Relaxed point defects in HgTiIn2S6 (I41/amd)

Each is one defect in a periodic cell, named by the atoms that it adds and removes. Nearby atoms may have rearranged, and its site needn't be the most stable one. Unless it was free, the lattice is the bulk crystal's, which may come from another functional.

One interstitial Ag atom (AgHg8In16S48Ti8, net moment 0.3 μB), relaxed in r2SCAN+rVV10 with the lattice free:
81
Lattice="7.4507 7.4507 -0.0001 7.4593 -7.4593 0.0001 -11.1888 11.1892 -16.4327" pbc="T T T"
S -5.37 5.564 -16.38
S -2.09 5.563 -16.378
Ti -3.733 7.421 -16.429
Ti -3.734 11.198 -16.424
S -5.375 13.063 -16.379
S -2.096 13.061 -16.379
S -5.382 16.769 -16.414
S -2.091 16.767 -16.414
Hg -7.401 9.316 -15.001
Hg -0.064 9.312 -15.002
S -3.731 3.786 -13.956
S -3.73 7.451 -13.979
S -3.737 11.176 -13.978
S -3.735 14.84 -13.956
In -5.511 5.631 -13.68
In -1.952 5.628 -13.676
In -5.516 13 -13.679
In -1.955 12.996 -13.679
S -0.024 3.869 -13.552
S 0.016 7.3 -13.552
S 0.013 11.323 -13.551
S -0.027 14.755 -13.551
Ag 3.723 9.308 -12.302
S -1.719 5.565 -11.051
S 1.713 5.602 -11.052
S 1.708 13.019 -11.052
S -1.723 13.057 -11.052
In 0.042 0.076 -10.924
In 0.04 3.636 -10.926
In -0.046 7.531 -10.926
In -0.048 11.09 -10.925
S -1.8 1.856 -10.647
S 1.864 1.856 -10.626
S -1.867 9.31 -10.624
S 1.797 9.311 -10.646
Hg 3.725 5.526 -9.601
Hg -3.731 5.641 -9.601
S -0.02 0.218 -8.225
Ti 1.846 1.854 -8.181
Ti 5.618 1.853 -8.175
S -0.02 3.496 -8.226
S 0.019 7.67 -8.223
S 3.726 7.664 -8.188
S 0.018 10.95 -8.223
S 3.723 10.954 -8.187
S 3.73 0.216 -8.146
S 3.729 3.492 -8.146
Ti 1.889 9.305 -8.117
Ti 5.559 9.313 -8.115
Hg -0.003 5.581 -6.795
Hg 7.453 5.582 -6.801
S 1.88 1.853 -5.743
S 5.573 1.854 -5.741
S 1.885 9.308 -5.725
S 5.565 9.309 -5.725
In 3.726 0.084 -5.463
In 3.724 3.624 -5.463
In 3.725 7.519 -5.464
In 3.722 11.099 -5.464
S 2.013 -1.875 -5.338
S 5.443 -1.874 -5.338
S 2.01 5.583 -5.337
S 5.441 5.582 -5.339
S 3.729 -3.589 -2.833
S 3.728 -0.158 -2.833
S 3.725 3.867 -2.833
S 3.727 7.298 -2.832
In 5.687 -1.873 -2.708
In 9.227 -1.875 -2.706
In 5.663 5.58 -2.707
In 9.242 5.578 -2.707
S 7.457 -3.722 -2.429
S 7.457 -0.029 -2.428
S 7.452 3.739 -2.445
S 7.453 7.419 -2.444
Hg 3.727 1.855 -1.375
Hg 11.179 1.851 -1.371
Ti 7.448 3.745 -0.053
Ti 7.456 7.411 -0.052
S 5.818 -1.877 -0.026
S 9.094 -1.877 -0.026
